Relaxed structures: P4/mmm TiAl(101) on Fddd RuGa2(001)

3 cells of TiAl(101) on 2 of RuGa2(001), with [10-1] along [100]; the film is strained by −3.1% and −4.5% in the plane and +1.5% along its normal. The learned potential PET-MAD placed the film on the substrate, for up to three pairs of terminations. DFT then relaxed up to 6 Å on each side of the interface, with the rest of the substrate held and the rest of the film rigid, and the same atoms of each slab alone.

The interface (15 Al, 44 Ga, 22 Ru and 15 Ti atoms), relaxed in r2SCAN+rVV10:
96
Lattice="-2.3587 4.0816 0 -7.0631 -4.0816 0 0 0 48" pbc="T T F"
Ga -8.282 -0.659 7.273
Ga -3.571 -0.659 7.273
Ga -5.855 0.659 7.276
Ga -1.144 0.659 7.276
Ru -5.891 -2.041 7.497
Ru -3.538 2.041 7.497
Ga -7.07 -1.335 9.547
Ga -2.359 -1.335 9.547
Ga -7.075 1.336 9.546
Ga -2.364 1.336 9.546
Ru -4.714 -0.002 9.629
Ru -0.003 -0.002 9.629
Ga -7.086 -2.725 11.735
Ga -4.688 -1.359 11.734
Ga -4.734 1.357 11.735
Ga -2.336 2.723 11.734
Ru -7.068 0 11.77
Ru -2.357 0 11.77
Ga -5.868 -3.391 13.904
Ru -3.532 -2.041 13.904
Ga -5.906 -0.691 13.904
Ga -1.195 -0.69 13.904
Ga -3.516 0.69 13.904
Ru -1.179 2.041 13.904
Ru -5.887 -2.041 16.071
Ga -8.261 -0.691 16.071
Ga -3.55 -0.69 16.071
Ga -5.872 0.691 16.071
Ga -1.161 0.69 16.071
Ru -3.535 2.041 16.071
Ga -4.726 -2.731 18.238
Ga -7.048 -1.35 18.238
Ga -2.337 -1.35 18.238
Ru -4.711 0 18.238
Ru 0 0 18.238
Ga -2.374 1.35 18.238
Ga -7.082 -2.731 20.405
Ga -4.692 -1.35 20.405
Ru -7.066 0 20.405
Ru -2.356 0 20.405
Ga -4.73 1.35 20.405
Ga -2.34 2.731 20.405
Ga -5.868 -3.391 22.572
Ru -3.532 -2.041 22.572
Ga -5.906 -0.691 22.572
Ga -1.195 -0.69 22.572
Ga -3.516 0.69 22.572
Ru -1.179 2.041 22.572
Ru -5.897 -2.045 24.743
Ga -8.26 -0.694 24.741
Ga -3.565 -0.69 24.73
Ga -5.89 0.695 24.742
Ga -1.157 0.688 24.73
Ru -3.539 2.044 24.736
Ru -7.062 -4.069 26.915
Ga -4.75 -2.744 26.934
Ga -7.053 -1.361 26.929
Ru -4.737 -0.03 26.895
Ga -2.379 1.356 26.884
Ga -4.712 2.71 26.89
Ru -2.431 0.005 29.025
Ga -7.109 -2.771 29.127
Ga -4.715 -1.329 29.106
Ga -4.727 1.347 29.07
Ga -2.414 2.74 29.09
Ru -7.076 -0.044 29.164
Al -3.95 2.835 31.241
Al -8.607 0.058 31.347
Ti -3.915 0.096 31.328
Al -6.283 1.388 31.313
Ti -1.582 1.464 31.341
Ti -6.247 -1.359 31.351
Ti -3.098 -1.347 33.623
Ti -0.75 0.009 33.627
Ti -5.458 -2.701 33.681
Al -7.817 -1.346 33.665
Al -5.458 0.015 33.656
Al -3.112 1.385 33.665
Al -7.036 -2.702 35.991
Al -4.682 -1.341 35.991
Ti -7.038 0.019 35.991
Al -2.328 0.019 35.991
Ti -4.684 1.38 35.991
Ti -2.33 2.74 35.991
Ti -6.257 -1.337 38.314
Al -8.612 0.024 38.328
Ti -3.902 0.023 38.314
Al -6.258 1.384 38.328
Ti -1.548 1.384 38.314
Al -3.903 2.745 38.328
Ti -5.469 -2.703 40.627
Ti -3.114 -1.342 40.627
Ti -0.76 0.018 40.627
Al -7.831 -1.331 40.774
Al -5.477 0.03 40.774
Al -3.123 1.39 40.774

The strained slab of P4/mmm TiAl(101) alone (15 Al and 15 Ti atoms), relaxed in r2SCAN+rVV10:
30
Lattice="-2.3587 4.0816 0 -7.0631 -4.0816 0 0 0 23.04" pbc="T T F"
Al -8.659 0.033 6.735
Al -6.305 1.393 6.735
Al -3.95 2.754 6.734
Ti -6.308 -1.32 6.915
Ti -3.953 0.041 6.915
Ti -1.599 1.401 6.915
Ti -5.508 -2.702 9.181
Al -7.871 -1.332 9.189
Ti -3.154 -1.342 9.181
Al -5.517 0.029 9.189
Ti -0.8 0.019 9.181
Al -3.162 1.39 9.189
Al -7.084 -2.695 11.523
Al -4.73 -1.334 11.523
Ti -7.086 0.026 11.523
Al -2.375 0.026 11.523
Ti -4.732 1.387 11.523
Ti -2.377 2.747 11.523
Ti -6.305 -1.33 13.846
Ti -3.95 0.03 13.846
Ti -1.596 1.391 13.846
Al -8.66 0.031 13.861
Al -6.306 1.391 13.861
Al -3.951 2.752 13.861
Ti -5.517 -2.696 16.16
Ti -3.162 -1.335 16.16
Ti -0.808 0.025 16.16
Al -7.879 -1.324 16.306
Al -5.525 0.037 16.306
Al -3.17 1.397 16.306
